Crystal record: ZnGaSnAs3 (Imm2)

This crystal was derived from ZnGaSnSb3 (Imm2; itself a constructed crystal) by replacing Sb by As.

Method
The DFT code relaxed the cell in r2SCAN, with the DFT code's soft PAW datasets, plane waves to 500 eV, Gaussian smearing of 0.1 eV. A copy was also relaxed with the hybrid HSE06, PBEsol and the machine-learned potential PET-OMAD-S.

Computing times, on virtual CPUs of a shared Intel Xeon server
Method | k-points | One run
r2SCAN | 9×9×9 | 4.7 min on 4 CPUs
PBEsol | 9×9×9 | 4.5 min on 2 CPUs
HSE06 | 9×9×9 | 3.2 min on 16 CPUs
HISS | 9×9×9 | 4.1 min on 16 CPUs
PET-OMAD-S | n/a | under 1 s on 1 CPU
One run is the wall time to compute the 6-atom cell from scratch, at fixed geometry with those k-points, plus any analysis of its bands, orbitals and charges, which differs between methods.

Structure
The crystal is orthorhombic (Imm2). Its primitive cell in fractional coordinates:
a, b, c = 4.103, 4.129, 9.16 Å; α, β, γ = 103.02°, 102.94°, 90°
Zn 0.0011 0.0011 0.0021
Ga 0.6527 0.6527 0.3054
Sn 0.3302 0.3302 0.6605
As 0.7353 0.2353 0.4706
As 0.4218 0.9218 0.8436
As 0.0761 0.5761 0.1522

Zn has 4 As at 2.44 to 2.47 Å; Ga has 4 As at 2.45 to 2.51 Å; Sn has 4 As at 2.61 to 2.63 Å.

Stability
At 0 K, PBEsol finds no imaginary vibration at the zone centre.

Properties
Band gap (eV): r2SCAN gives 0.18, HSE06 gives 0.50, PBEsol gives 0.00
Formation energy (eV/atom): r2SCAN gives −0.291, HSE06 gives −0.293, PBEsol gives −0.170, PET-OMAD-S gives −0.173
Volume per atom (Å³): r2SCAN gives 24.52, HSE06 gives 24.73, PBEsol gives 24.31, PET-OMAD-S gives 24.31
Bulk modulus (GPa): r2SCAN gives 64, PBEsol gives 63, PET-OMAD-S gives 59
Harmonic-mean electron mass (m_e): HSE06 gives 0.039
Harmonic-mean hole mass (m_e): HSE06 gives 0.09
Shear modulus (GPa): r2SCAN gives 38, PBEsol gives 34, PET-OMAD-S gives 30

The r2SCAN gap is so narrow that the bands may be crossed or inverted. The hybrid HISS in a DFT program disagrees on the band gap, giving 0.94 eV.